Relaxed structures from a DFT study of F on P's site in free-standing monolayer phosphorene

They can include metastable forms and reference structures, such as a clean host or a free molecule. Learned potentials proposed many of the starting structures, and made any amorphous part.

A slab (FP143, charge +2), relaxed in r2SCAN+rVV10:
144
Lattice="19.7268 0 0 0 27.5215 0 0 0 18" pbc="T T F"
P 16.332 26.895 7.138
P 18.178 2.751 7.328
P 14.67 25.462 7.286
P 18.082 25.564 7.292
P 13.113 27.027 7.338
P 14.875 2.753 7.435
P 13.098 22.471 7.443
P 16.407 22.495 7.446
P 11.427 25.612 7.429
P 11.562 2.738 7.518
P 9.837 17.927 7.546
P 13.134 17.923 7.532
P 16.431 17.925 7.53
P 19.719 17.931 7.546
P 11.443 21.022 7.489
P 14.762 21.021 7.466
P 1.629 21.091 7.54
P 8.144 21.076 7.525
P 18.084 21.066 7.494
P 9.811 22.51 7.488
P 6.518 22.568 7.549
P 19.717 22.555 7.516
P 8.135 25.68 7.546
P 9.818 27.111 7.5
P 19.442 27.294 7.484
P 9.903 4.19 7.629
P 13.212 4.202 7.564
P 16.536 4.191 7.593
P 9.907 8.744 7.643
P 13.202 8.731 7.647
P 1.655 11.858 7.637
P 4.939 11.86 7.631
P 8.23 11.866 7.619
P 11.522 11.869 7.613
P 14.81 11.868 7.616
P 18.098 11.862 7.627
P 0.013 13.328 7.611
P 3.294 13.327 7.614
P 6.581 13.327 7.607
P 9.873 13.331 7.598
P 13.165 13.334 7.595
P 16.455 13.331 7.601
P 1.636 16.463 7.574
P 4.912 16.465 7.576
P 8.192 16.467 7.567
P 11.486 16.464 7.556
P 14.785 16.461 7.551
P 18.079 16.46 7.559
P 3.272 17.936 7.563
P 6.549 17.935 7.557
P 4.862 21.125 7.56
P 3.227 22.604 7.564
P 8.262 2.725 7.657
P 0.121 4.147 7.744
P 6.607 4.179 7.72
P 1.676 7.248 7.722
P 4.963 7.276 7.683
P 8.258 7.285 7.663
P 11.551 7.277 7.651
P 14.846 7.267 7.656
P 18.123 7.26 7.696
P 0.039 8.722 7.689
P 3.306 8.729 7.692
P 6.608 8.746 7.654
P 16.484 8.733 7.659
P 4.798 25.815 7.684
P 6.532 27.19 7.68
P 5.006 2.672 7.841
P 1.487 25.992 7.827
P 3.304 4.049 7.875
P 3.21 27.361 7.865
P 1.647 2.596 8.113
P 18.4 1.259 9.005
P 16.491 0.192 9.201
P 13.26 0.324 9.437
P 14.947 1.747 9.438
P 14.737 24.801 9.433
P 18.007 24.86 9.445
P 13.109 23.329 9.523
P 16.393 23.363 9.516
P 11.476 24.8 9.529
P 9.975 0.375 9.602
P 11.644 1.808 9.565
P 3.259 18.788 9.647
P 6.535 18.796 9.639
P 9.825 18.783 9.628
P 13.127 18.782 9.611
P 16.42 18.788 9.607
P 19.702 18.79 9.627
P 11.475 20.24 9.595
P 14.771 20.248 9.578
P 1.617 20.257 9.631
P 4.892 20.263 9.643
P 8.183 20.253 9.619
P 18.059 20.259 9.595
P 9.826 23.347 9.576
P 6.519 23.388 9.643
P 19.643 23.397 9.603
P 8.192 24.823 9.624
P 8.361 1.854 9.734
P 13.205 4.943 9.687
P 16.495 4.922 9.73
P 9.923 4.985 9.734
P 11.578 6.431 9.735
P 14.852 6.396 9.735
P 6.604 9.594 9.74
P 9.895 9.592 9.729
P 13.181 9.588 9.731
P 16.461 9.59 9.743
P 1.664 11.06 9.742
P 4.956 11.059 9.734
P 8.249 11.057 9.718
P 11.538 11.055 9.712
P 14.819 11.058 9.717
P 18.102 11.059 9.73
P 3.285 14.186 9.693
P 6.573 14.185 9.687
P 9.862 14.191 9.678
P 13.152 14.195 9.674
P 16.439 14.193 9.679
P 19.724 14.19 9.69
P 1.641 15.656 9.675
P 4.928 15.652 9.675
P 8.213 15.652 9.667
P 11.504 15.656 9.658
P 14.795 15.66 9.655
P 18.082 15.66 9.663
P 3.193 23.435 9.664
P 4.872 24.861 9.716
P 6.721 0.387 9.801
P 0.002 4.969 9.826
P 6.637 5.028 9.803
P 1.661 6.448 9.829
P 18.091 6.444 9.794
P 4.996 6.505 9.79
P 8.294 6.473 9.76
P 0.02 9.592 9.765
P 3.311 9.593 9.768
P 1.528 24.896 9.785
P 5.14 1.902 9.943
P 3.36 5.045 9.902
P 3.436 0.528 10.002
P 2.006 2.183 10.339
F 0.8 1.268 10.862

A slab (FP143, charge +1, net moment 1 μB), relaxed in r2SCAN+rVV10:
144
Lattice="19.7268 0 0 0 27.5215 0 0 0 18" pbc="T T F"
P 16.331 26.896 7.142
P 18.177 2.743 7.31
P 14.671 25.459 7.294
P 18.079 25.56 7.294
P 13.115 27.026 7.34
P 14.874 2.747 7.415
P 11.431 25.607 7.434
P 11.561 2.732 7.499
P 13.21 4.2 7.537
P 13.135 17.923 7.545
P 16.431 17.925 7.543
P 11.444 21.019 7.498
P 14.763 21.021 7.477
P 1.63 21.09 7.548
P 8.145 21.074 7.534
P 18.085 21.067 7.503
P 9.813 22.51 7.497
P 13.098 22.472 7.454
P 16.407 22.497 7.458
P 19.718 22.556 7.526
P 8.139 25.671 7.545
P 9.821 27.106 7.495
P 19.442 27.287 7.474
P 8.261 2.721 7.635
P 9.903 4.188 7.604
P 16.537 4.188 7.569
P 8.259 7.289 7.645
P 11.552 7.282 7.634
P 14.847 7.271 7.639
P 13.203 8.738 7.642
P 6.609 8.753 7.644
P 9.907 8.751 7.636
P 1.655 11.859 7.644
P 4.94 11.862 7.638
P 8.232 11.868 7.626
P 11.523 11.871 7.623
P 14.811 11.869 7.626
P 18.098 11.863 7.635
P 0.014 13.331 7.623
P 3.295 13.33 7.624
P 6.582 13.331 7.618
P 9.874 13.335 7.611
P 13.166 13.337 7.61
P 16.455 13.334 7.615
P 1.636 16.462 7.585
P 4.914 16.464 7.587
P 8.193 16.465 7.581
P 11.487 16.461 7.571
P 14.785 16.458 7.566
P 18.079 16.459 7.572
P 3.273 17.936 7.573
P 6.551 17.936 7.568
P 9.839 17.927 7.559
P 19.719 17.931 7.558
P 4.863 21.123 7.569
P 3.228 22.604 7.571
P 6.519 22.568 7.557
P 0.122 4.142 7.72
P 6.607 4.18 7.696
P 1.676 7.251 7.707
P 4.964 7.28 7.665
P 18.123 7.263 7.682
P 0.04 8.727 7.681
P 3.306 8.734 7.682
P 16.485 8.738 7.653
P 4.803 25.802 7.676
P 6.535 27.183 7.666
P 5.008 2.669 7.817
P 1.487 25.985 7.814
P 3.214 27.352 7.844
P 3.303 4.046 7.852
P 1.647 2.591 8.095
P 18.407 1.26 8.992
P 16.491 0.197 9.203
P 13.26 0.332 9.434
P 14.947 1.76 9.422
P 14.736 24.803 9.442
P 18.009 24.863 9.447
P 11.641 1.816 9.549
P 13.109 23.327 9.53
P 16.394 23.365 9.525
P 11.477 24.802 9.535
P 9.974 0.379 9.592
P 6.537 18.795 9.647
P 9.827 18.781 9.637
P 13.128 18.781 9.622
P 16.421 18.788 9.618
P 19.702 18.79 9.636
P 11.476 20.241 9.604
P 14.772 20.25 9.587
P 1.618 20.259 9.637
P 8.185 20.254 9.628
P 18.06 20.26 9.602
P 9.828 23.347 9.583
P 6.521 23.388 9.648
P 19.645 23.401 9.609
P 8.194 24.825 9.625
P 8.357 1.859 9.713
P 13.205 4.938 9.66
P 16.495 4.915 9.705
P 9.923 4.98 9.708
P 11.579 6.428 9.713
P 14.853 6.392 9.714
P 8.295 6.471 9.738
P 6.604 9.587 9.733
P 9.895 9.585 9.724
P 13.182 9.581 9.728
P 16.462 9.583 9.739
P 11.538 11.05 9.716
P 1.665 11.055 9.744
P 4.957 11.054 9.735
P 8.248 11.052 9.721
P 14.82 11.053 9.722
P 18.103 11.053 9.734
P -0.001 14.189 9.701
P 3.286 14.186 9.703
P 6.573 14.184 9.698
P 9.863 14.19 9.691
P 13.153 14.193 9.688
P 16.44 14.192 9.693
P 1.642 15.657 9.685
P 4.929 15.653 9.685
P 8.214 15.653 9.678
P 11.505 15.657 9.671
P 14.796 15.66 9.668
P 18.083 15.66 9.675
P 3.26 18.788 9.655
P 4.893 20.265 9.651
P 3.193 23.44 9.667
P 4.874 24.866 9.713
P 6.72 0.388 9.783
P 0.002 4.963 9.8
P 6.637 5.024 9.777
P 1.661 6.443 9.809
P 18.091 6.438 9.774
P 4.996 6.504 9.766
P 0.022 9.585 9.759
P 3.312 9.586 9.761
P 1.53 24.904 9.779
P 5.138 1.903 9.919
P 3.363 5.041 9.876
P 3.436 0.524 9.977
P 2.013 2.181 10.319
F 0.805 1.273 10.858

A slab (FP143), relaxed in r2SCAN+rVV10:
144
Lattice="19.7268 0 0 0 27.5215 0 0 0 18" pbc="T T F"
P 16.328 26.882 7.162
P 18.175 2.722 7.262
P 14.672 25.444 7.336
P 18.075 25.545 7.324
P 14.872 2.729 7.372
P 13.118 27.014 7.36
P 11.562 2.713 7.456
P 9.906 4.177 7.537
P 13.208 4.189 7.471
P 16.536 4.174 7.502
P 14.764 21.019 7.542
P 13.098 22.47 7.518
P 16.406 22.497 7.523
P 11.436 25.59 7.468
P 9.826 27.093 7.503
P 19.441 27.271 7.471
P 8.263 2.707 7.586
P 0.122 4.127 7.648
P 6.61 4.171 7.626
P 1.677 7.254 7.619
P 4.969 7.284 7.577
P 8.264 7.293 7.563
P 11.554 7.286 7.556
P 14.847 7.274 7.561
P 18.123 7.268 7.599
P 0.04 8.732 7.601
P 3.307 8.738 7.6
P 13.205 8.746 7.574
P 16.485 8.745 7.581
P 6.614 8.761 7.564
P 9.911 8.76 7.566
P 1.657 11.873 7.595
P 4.943 11.875 7.587
P 8.236 11.88 7.585
P 11.526 11.883 7.586
P 14.811 11.882 7.589
P 18.098 11.877 7.594
P 0.014 13.345 7.596
P 3.298 13.345 7.594
P 6.587 13.346 7.592
P 16.455 13.349 7.597
P 9.878 13.351 7.593
P 13.167 13.354 7.595
P 1.637 16.475 7.602
P 4.917 16.476 7.603
P 8.197 16.475 7.604
P 11.49 16.471 7.601
P 14.786 16.47 7.595
P 18.079 16.471 7.596
P 3.276 17.948 7.607
P 6.555 17.948 7.605
P 9.842 17.94 7.602
P 13.137 17.936 7.593
P 16.432 17.938 7.589
P 19.72 17.943 7.596
P 11.446 21.014 7.563
P 1.63 21.089 7.6
P 4.866 21.121 7.621
P 8.15 21.069 7.592
P 18.084 21.067 7.562
P 9.817 22.508 7.555
P 3.23 22.602 7.618
P 6.524 22.566 7.606
P 19.718 22.554 7.58
P 8.147 25.653 7.568
P 4.81 25.783 7.689
P 6.541 27.167 7.66
P 5.011 2.658 7.765
P 3.304 4.033 7.782
P 1.487 25.972 7.823
P 3.218 27.337 7.829
P 1.647 2.581 8.044
P 18.412 1.269 8.968
P 16.493 0.213 9.21
P 13.261 0.349 9.438
P 14.947 1.782 9.393
P 11.638 1.838 9.52
P 14.735 24.811 9.489
P 18.011 24.874 9.485
P 9.973 0.395 9.585
P 13.207 4.94 9.587
P 16.497 4.917 9.63
P 9.924 4.984 9.633
P 11.581 6.433 9.633
P 14.855 6.395 9.634
P 14.774 20.246 9.649
P 13.109 23.332 9.588
P 9.829 23.352 9.634
P 16.397 23.374 9.583
P 11.479 24.813 9.578
P 8.355 1.879 9.675
P 0.004 4.967 9.719
P 6.639 5.029 9.697
P 1.663 6.446 9.72
P 18.093 6.441 9.69
P 4.998 6.51 9.677
P 8.298 6.477 9.655
P 0.025 9.573 9.684
P 3.314 9.575 9.684
P 6.605 9.575 9.658
P 9.896 9.573 9.659
P 13.183 9.569 9.666
P 16.464 9.571 9.671
P 1.668 11.044 9.683
P 4.959 11.044 9.673
P 8.249 11.042 9.668
P 11.539 11.041 9.668
P 14.822 11.043 9.673
P 18.106 11.042 9.68
P 0.002 14.173 9.686
P 3.288 14.17 9.684
P 6.574 14.167 9.683
P 9.864 14.173 9.684
P 13.154 14.177 9.685
P 16.443 14.176 9.686
P 1.645 15.642 9.688
P 4.931 15.639 9.688
P 8.214 15.64 9.689
P 11.506 15.645 9.688
P 14.798 15.648 9.685
P 18.086 15.646 9.685
P 3.262 18.782 9.695
P 6.538 18.788 9.69
P 9.827 18.772 9.688
P 13.13 18.773 9.676
P 16.424 18.781 9.67
P 19.706 18.785 9.68
P 11.476 20.238 9.667
P 1.621 20.254 9.687
P 4.895 20.261 9.7
P 8.186 20.25 9.683
P 18.063 20.256 9.659
P 6.523 23.396 9.691
P 19.648 23.413 9.655
P 3.195 23.452 9.707
P 8.196 24.836 9.658
P 4.878 24.879 9.737
P 6.721 0.404 9.765
P 3.366 5.048 9.794
P 1.533 24.919 9.801
P 5.137 1.92 9.876
P 3.437 0.537 9.951
P 2.019 2.2 10.272
F 0.81 1.308 10.838

A slab (FP143), relaxed in r2SCAN+rVV10:
144
Lattice="19.7268 0 0 0 27.5215 0 0 0 18" pbc="T T F"
P 0 4.317 7.82
P 0 8.772 7.827
P 3.309 8.769 7.835
P 16.418 8.769 7.834
P 1.646 11.878 7.793
P 4.938 11.875 7.798
P 8.222 11.868 7.8
P 11.505 11.868 7.8
P 14.79 11.875 7.797
P 18.081 11.878 7.793
P 0 13.348 7.785
P 3.293 13.346 7.788
P 6.582 13.344 7.791
P 9.864 13.34 7.792
P 13.145 13.344 7.79
P 16.434 13.346 7.788
P 1.648 16.47 7.8
P 4.94 16.47 7.804
P 8.226 16.473 7.806
P 11.502 16.473 7.806
P 14.788 16.471 7.803
P 18.08 16.47 7.8
P 0 17.938 7.823
P 3.294 17.939 7.823
P 6.583 17.943 7.828
P 9.864 17.949 7.828
P 13.145 17.943 7.828
P 16.434 17.939 7.822
P 18.143 2.783 7.95
P 3.302 4.187 7.948
P 16.425 4.187 7.946
P 1.657 7.311 7.86
P 4.936 7.276 7.884
P 8.221 7.25 7.903
P 11.506 7.25 7.903
P 14.791 7.276 7.883
P 18.07 7.311 7.859
P 6.59 8.734 7.856
P 9.863 8.719 7.863
P 13.137 8.734 7.855
P 1.659 21.038 7.876
P 4.962 21.05 7.891
P 18.069 21.038 7.876
P 8.227 21.096 7.913
P 11.501 21.096 7.913
P 14.766 21.05 7.892
P 0.001 22.497 7.93
P 3.309 22.505 7.931
P 16.419 22.506 7.931
P 6.576 22.554 7.944
P 13.152 22.554 7.944
P 1.68 25.495 7.943
P 18.049 25.496 7.945
P 4.896 2.674 8.024
P 14.831 2.674 8.022
P 1.584 2.783 7.951
P 6.568 4.121 8.013
P 9.863 4.105 8.033
P 13.159 4.121 8.012
P 9.864 22.57 7.962
P 3.196 27.102 8.004
P 16.533 27.103 8.004
P 8.206 2.647 8.088
P 11.521 2.647 8.087
P 4.898 25.693 8.058
P 8.209 25.702 8.066
P 11.519 25.703 8.066
P 14.831 25.694 8.058
P 6.541 27.156 8.1
P 9.864 27.167 8.11
P 13.187 27.156 8.1
P 0.002 26.889 8.157
F 0.004 27.086 9.788
P 0 5.097 9.922
P 0 9.614 9.907
P 3.293 9.615 9.913
P 6.578 9.605 9.926
P 9.864 9.6 9.929
P 13.149 9.605 9.925
P 16.434 9.615 9.912
P 1.646 11.081 9.891
P 4.94 11.079 9.898
P 8.223 11.07 9.9
P 11.504 11.07 9.9
P 14.788 11.079 9.897
P 18.081 11.081 9.891
P 0 14.166 9.876
P 3.291 14.165 9.879
P 6.58 14.165 9.881
P 9.864 14.162 9.882
P 13.148 14.164 9.88
P 16.437 14.165 9.878
P 1.646 15.632 9.883
P 4.936 15.632 9.886
P 8.223 15.632 9.888
P 11.504 15.632 9.888
P 14.792 15.632 9.886
P 18.082 15.632 9.883
P 0 18.718 9.927
P 3.296 18.719 9.927
P 6.587 18.72 9.935
P 9.864 18.735 9.934
P 13.141 18.72 9.935
P 16.432 18.719 9.927
P 1.649 20.184 9.949
P 18.079 20.184 9.949
P 1.442 2.141 10.045
P 18.284 2.138 10.043
P 3.276 5.055 10.022
P 16.451 5.055 10.02
P 1.651 6.547 9.967
P 4.927 6.514 9.997
P 8.215 6.487 10.017
P 11.512 6.487 10.017
P 14.8 6.514 9.996
P 18.075 6.547 9.966
P 4.943 20.185 9.962
P 8.22 20.2 9.974
P 11.508 20.201 9.974
P 14.785 20.185 9.962
P 0.001 23.234 10.038
P 3.311 23.247 10.045
P 16.418 23.248 10.045
P 1.657 24.69 10.045
P 18.072 24.691 10.046
P 3.018 0.494 10.063
P 16.709 0.493 10.063
P 4.783 1.891 10.124
P 14.944 1.891 10.124
P 6.558 5.03 10.065
P 9.864 5.019 10.081
P 13.169 5.03 10.065
P 6.568 23.331 10.057
P 9.864 23.34 10.073
P 13.16 23.332 10.057
P 4.902 24.777 10.112
P 8.21 24.804 10.119
P 11.518 24.804 10.119
P 14.826 24.778 10.112
P 6.481 0.429 10.192
P 9.864 0.427 10.215
P 13.246 0.429 10.192
P 8.177 1.895 10.201
P 11.55 1.895 10.201

A slab (FP143), relaxed in r2SCAN+rVV10:
144
Lattice="19.7268 0 0 0 27.5215 0 0 0 18" pbc="T T F"
P 0 4.312 7.826
P 0.001 8.766 7.822
P 3.31 8.763 7.83
P 16.417 8.763 7.83
P 1.647 11.874 7.781
P 4.938 11.87 7.788
P 8.222 11.864 7.792
P 11.506 11.864 7.792
P 14.79 11.87 7.788
P 18.081 11.874 7.781
P 0.001 13.344 7.772
P 3.294 13.342 7.775
P 6.583 13.34 7.779
P 9.864 13.336 7.782
P 13.145 13.34 7.779
P 16.434 13.342 7.775
P 1.648 16.47 7.789
P 4.94 16.471 7.794
P 8.226 16.473 7.798
P 11.502 16.473 7.798
P 14.788 16.471 7.794
P 18.08 16.47 7.789
P 0.001 17.938 7.816
P 3.294 17.939 7.817
P 6.583 17.943 7.824
P 9.864 17.95 7.825
P 13.145 17.944 7.824
P 16.434 17.94 7.817
P 1.584 2.779 7.95
P 8.222 7.244 7.908
P 11.506 7.243 7.908
P 1.657 7.306 7.858
P 4.937 7.27 7.886
P 14.791 7.27 7.886
P 18.07 7.306 7.858
P 6.591 8.727 7.854
P 9.864 8.713 7.864
P 13.137 8.727 7.854
P 1.658 21.041 7.881
P 18.071 21.041 7.881
P 4.961 21.052 7.899
P 8.227 21.098 7.924
P 11.501 21.098 7.924
P 14.767 21.053 7.899
P 0.001 22.501 7.939
P 3.309 22.507 7.943
P 16.419 22.508 7.943
P 4.895 2.67 8.033
P 14.832 2.669 8.033
P 18.143 2.779 7.951
P 6.569 4.117 8.021
P 9.864 4.1 8.045
P 13.159 4.117 8.021
P 3.303 4.184 7.953
P 16.425 4.184 7.953
P 6.576 22.555 7.959
P 9.864 22.571 7.978
P 13.152 22.555 7.96
P 1.675 25.497 7.966
P 18.053 25.499 7.966
P 3.199 27.098 8.014
P 16.53 27.099 8.016
P 8.206 2.642 8.099
P 11.522 2.642 8.099
P 4.898 25.686 8.071
P 8.209 25.698 8.083
P 11.519 25.698 8.084
P 14.831 25.687 8.072
P 6.54 27.151 8.111
P 9.864 27.162 8.125
P 13.188 27.151 8.112
P 0.001 26.895 8.195
F 0.002 27.069 9.829
P 0 5.097 9.929
P 0.001 9.615 9.9
P 3.293 9.615 9.906
P 6.578 9.605 9.921
P 9.864 9.601 9.928
P 13.15 9.605 9.922
P 16.435 9.615 9.906
P 1.646 11.081 9.881
P 4.939 11.079 9.889
P 8.223 11.071 9.894
P 11.505 11.071 9.894
P 14.789 11.079 9.889
P 18.081 11.081 9.881
P 0.001 14.162 9.862
P 3.291 14.161 9.865
P 6.58 14.161 9.869
P 9.864 14.159 9.871
P 13.149 14.161 9.869
P 16.437 14.161 9.865
P 1.646 15.628 9.87
P 4.935 15.628 9.875
P 8.223 15.628 9.879
P 11.505 15.628 9.879
P 14.793 15.628 9.875
P 18.082 15.628 9.871
P 0.001 18.711 9.923
P 3.295 18.711 9.924
P 6.586 18.712 9.933
P 9.864 18.727 9.934
P 13.142 18.713 9.934
P 16.433 18.711 9.924
P 1.444 2.136 10.045
P 18.286 2.134 10.046
P 3.274 5.055 10.027
P 16.454 5.055 10.026
P 1.651 6.548 9.967
P 4.926 6.514 10.001
P 8.215 6.486 10.024
P 11.512 6.486 10.024
P 14.802 6.513 10.001
P 18.077 6.548 9.967
P 1.648 20.177 9.95
P 4.941 20.177 9.966
P 8.22 20.192 9.981
P 11.508 20.192 9.981
P 14.787 20.178 9.966
P 18.08 20.177 9.95
P 3.019 0.492 10.072
P 16.708 0.492 10.073
P 4.784 1.893 10.136
P 14.943 1.893 10.135
P 6.557 5.029 10.073
P 9.864 5.018 10.091
P 13.17 5.029 10.073
P 0.001 23.233 10.05
P 3.31 23.242 10.059
P 16.419 23.243 10.059
P 6.568 23.326 10.073
P 9.864 23.336 10.09
P 13.16 23.327 10.073
P 1.657 24.689 10.065
P 18.071 24.689 10.066
P 4.901 24.773 10.128
P 8.209 24.8 10.137
P 11.519 24.8 10.138
P 14.827 24.773 10.128
P 6.48 0.428 10.202
P 9.864 0.425 10.228
P 13.248 0.428 10.203
P 8.176 1.892 10.213
P 11.551 1.892 10.213

A slab (FP143, charge -1, net moment 1 μB), relaxed in r2SCAN+rVV10:
144
Lattice="19.7268 0 0 0 27.5215 0 0 0 18" pbc="T T F"
P 1.647 7.28 7.84
P 4.941 7.293 7.837
P 8.221 7.296 7.838
P 11.507 7.296 7.838
P 14.787 7.293 7.837
P 18.081 7.28 7.84
P 0.001 8.75 7.821
P 3.289 8.755 7.821
P 6.581 8.771 7.819
P 9.864 8.765 7.823
P 13.147 8.771 7.819
P 16.439 8.755 7.821
P 1.644 11.881 7.802
P 4.932 11.884 7.802
P 8.221 11.888 7.804
P 11.507 11.888 7.804
P 14.796 11.884 7.802
P 18.084 11.881 7.802
P 0.001 13.352 7.813
P 3.286 13.353 7.812
P 6.575 13.356 7.812
P 9.864 13.359 7.811
P 13.153 13.356 7.812
P 16.442 13.353 7.812
P 6.575 4.15 7.932
P 9.864 4.148 7.926
P 13.153 4.15 7.932
P 0.001 4.168 7.919
P 3.304 4.197 7.893
P 16.424 4.197 7.893
P 1.644 16.477 7.852
P 4.933 16.475 7.851
P 8.222 16.472 7.851
P 11.506 16.472 7.851
P 14.795 16.475 7.851
P 18.084 16.477 7.852
P 0.001 17.948 7.886
P 3.289 17.945 7.882
P 6.579 17.943 7.88
P 9.864 17.944 7.88
P 13.149 17.943 7.88
P 16.439 17.945 7.881
P 1.654 2.708 8.033
P 4.921 2.696 7.973
P 8.218 2.684 7.975
P 11.51 2.684 7.975
P 14.807 2.696 7.973
P 18.074 2.708 8.034
P 4.944 21.047 7.957
P 14.784 21.047 7.957
P 1.645 21.059 7.968
P 8.222 21.065 7.964
P 11.506 21.065 7.964
P 18.083 21.059 7.968
P 0.001 22.531 8.033
P 3.301 22.517 8.006
P 6.575 22.53 7.996
P 9.864 22.534 7.997
P 13.153 22.53 7.996
P 16.427 22.517 8.006
P 8.21 25.635 8.045
P 11.518 25.635 8.045
P 9.864 27.097 8.037
P 1.635 25.599 8.145
P 4.897 25.647 8.09
P 14.831 25.647 8.09
P 18.093 25.599 8.145
P 3.244 27.103 8.125
P 6.555 27.096 8.052
P 13.173 27.096 8.052
P 16.484 27.103 8.125
P 0.001 27.045 8.541
P 1.649 6.503 9.946
P 4.934 6.518 9.941
P 8.221 6.51 9.942
P 11.507 6.51 9.942
P 14.794 6.518 9.941
P 18.079 6.503 9.946
P 0.001 9.59 9.904
P 3.29 9.594 9.903
P 6.579 9.603 9.902
P 9.864 9.605 9.905
P 13.149 9.603 9.902
P 16.438 9.594 9.903
P 1.643 11.059 9.892
P 4.93 11.065 9.893
P 8.221 11.073 9.895
P 11.507 11.073 9.895
P 14.798 11.065 9.893
P 18.085 11.059 9.892
P 0.001 14.153 9.911
P 3.288 14.153 9.91
P 6.575 14.154 9.91
P 9.864 14.154 9.91
P 13.153 14.154 9.91
P 16.44 14.153 9.91
P 1.644 15.621 9.928
P 4.931 15.622 9.928
P 8.22 15.622 9.928
P 11.508 15.622 9.928
P 14.797 15.622 9.928
P 18.084 15.621 9.928
P 0.001 5.037 9.982
P 3.299 5.039 9.968
P 6.575 5.047 9.988
P 9.864 5.045 9.983
P 13.153 5.047 9.988
P 16.429 5.039 9.968
P 0.001 18.717 9.996
P 3.292 18.714 9.991
P 6.582 18.711 9.99
P 9.864 18.717 9.989
P 13.146 18.711 9.99
P 16.436 18.714 9.991
P 1.648 20.182 10.032
P 4.939 20.179 10.028
P 8.221 20.185 10.03
P 11.507 20.185 10.03
P 14.789 20.179 10.028
P 18.08 20.182 10.032
P 9.864 0.436 10.11
P 6.557 0.453 10.112
P 13.171 0.453 10.112
P 4.909 1.921 10.085
P 8.218 1.906 10.08
P 11.51 1.906 10.08
P 14.819 1.92 10.085
P 1.609 2.053 10.119
P 18.119 2.053 10.119
P 3.325 23.247 10.123
P 16.403 23.247 10.123
P 6.583 23.313 10.103
P 9.864 23.323 10.1
P 13.145 23.313 10.103
P 8.219 24.791 10.123
P 11.51 24.791 10.123
P 3.2 0.527 10.161
P 16.528 0.527 10.161
P 0.001 23.254 10.151
P 1.676 24.699 10.198
P 18.052 24.699 10.198
P 4.928 24.769 10.159
P 14.8 24.769 10.159
F 0.001 27.004 10.173

A slab (FP143, charge -1, net moment 1 μB), relaxed in r2SCAN+rVV10:
144
Lattice="19.7268 0 0 0 27.5215 0 0 0 18" pbc="T T F"
P 18.17 2.712 7.249
P 16.32 26.881 7.175
P 14.864 2.721 7.349
P 14.664 25.445 7.344
P 18.068 25.548 7.337
P 11.555 2.705 7.429
P 13.2 4.18 7.427
P 13.11 27.013 7.363
P 9.9 4.17 7.491
P 16.528 4.167 7.462
P 1.675 7.249 7.546
P 4.967 7.279 7.5
P 8.258 7.287 7.478
P 11.547 7.281 7.467
P 14.84 7.269 7.477
P 18.12 7.262 7.521
P 0.038 8.726 7.508
P 3.306 8.732 7.509
P 13.197 8.741 7.47
P 16.48 8.738 7.482
P 6.61 8.756 7.469
P 9.904 8.755 7.463
P 1.654 11.883 7.494
P 4.94 11.884 7.486
P 8.231 11.89 7.474
P 11.518 11.892 7.471
P 14.804 11.892 7.476
P 18.094 11.886 7.486
P 0.011 13.354 7.497
P 3.295 13.354 7.498
P 6.582 13.355 7.491
P 9.872 13.362 7.485
P 13.16 13.363 7.483
P 16.45 13.358 7.49
P 1.635 16.492 7.533
P 4.914 16.492 7.534
P 8.192 16.492 7.526
P 11.483 16.488 7.518
P 14.779 16.488 7.513
P 18.075 16.49 7.521
P 6.55 17.965 7.549
P 9.836 17.957 7.539
P 13.129 17.953 7.527
P 16.426 17.955 7.528
P 19.717 17.959 7.543
P 11.439 21.03 7.538
P 14.756 21.036 7.518
P 18.079 21.084 7.544
P 9.81 22.523 7.549
P 13.09 22.486 7.511
P 16.4 22.511 7.519
P 11.429 25.592 7.475
P 9.821 27.093 7.506
P 19.438 27.271 7.483
P 8.258 2.701 7.559
P 0.121 4.119 7.615
P 6.607 4.166 7.584
P 3.273 17.964 7.556
P 1.628 21.104 7.588
P 4.864 21.136 7.607
P 8.145 21.085 7.573
P 3.228 22.614 7.621
P 6.52 22.58 7.605
P 19.716 22.567 7.582
P 8.143 25.655 7.576
P 5.01 2.655 7.737
P 3.305 4.03 7.742
P 4.811 25.782 7.698
P 6.539 27.167 7.664
P 1.485 25.971 7.834
P 3.219 27.332 7.831
P 1.649 2.582 8.023
P 18.401 1.278 8.971
P 16.482 0.225 9.222
P 13.253 0.363 9.444
P 14.937 1.796 9.387
P 11.632 1.852 9.512
P 13.198 4.962 9.54
P 14.726 24.811 9.504
P 18.003 24.872 9.5
P 9.968 0.41 9.593
P 16.489 4.939 9.581
P 9.92 5.005 9.586
P 14.845 6.416 9.568
P 4.999 6.53 9.617
P 8.294 6.497 9.591
P 11.574 6.454 9.565
P 18.088 6.461 9.626
P 0.019 9.585 9.588
P 3.313 9.586 9.592
P 6.604 9.584 9.566
P 9.892 9.584 9.561
P 13.176 9.58 9.563
P 16.457 9.583 9.57
P 1.664 11.051 9.586
P 4.958 11.052 9.578
P 8.246 11.051 9.566
P 11.533 11.051 9.562
P 14.814 11.051 9.565
P 18.1 11.051 9.576
P 3.286 14.166 9.6
P 6.573 14.163 9.597
P 9.86 14.169 9.591
P 13.147 14.173 9.587
P 16.435 14.173 9.59
P 19.723 14.17 9.597
P 1.641 15.635 9.615
P 4.929 15.633 9.617
P 8.212 15.635 9.612
P 11.5 15.64 9.605
P 14.79 15.642 9.6
P 18.079 15.64 9.606
P 9.823 18.762 9.645
P 13.123 18.764 9.629
P 16.415 18.772 9.625
P 19.7 18.776 9.641
P 11.47 20.227 9.64
P 14.765 20.236 9.622
P 18.056 20.245 9.634
P 13.102 23.33 9.597
P 9.824 23.352 9.645
P 16.388 23.373 9.591
P 11.473 24.812 9.595
P 8.352 1.896 9.667
P 0.001 4.989 9.676
P 6.638 5.05 9.655
P 3.367 5.07 9.749
P 1.663 6.465 9.661
P 3.26 18.772 9.66
P 6.537 18.778 9.653
P 1.617 20.243 9.668
P 4.894 20.25 9.682
P 8.184 20.24 9.663
P 6.521 23.395 9.704
P 19.644 23.414 9.667
P 3.195 23.453 9.72
P 8.193 24.837 9.675
P 6.721 0.421 9.772
P 1.53 24.919 9.816
P 4.877 24.879 9.754
P 5.138 1.938 9.865
P 3.442 0.554 9.952
P 2.024 2.216 10.257
F 0.81 1.325 10.825
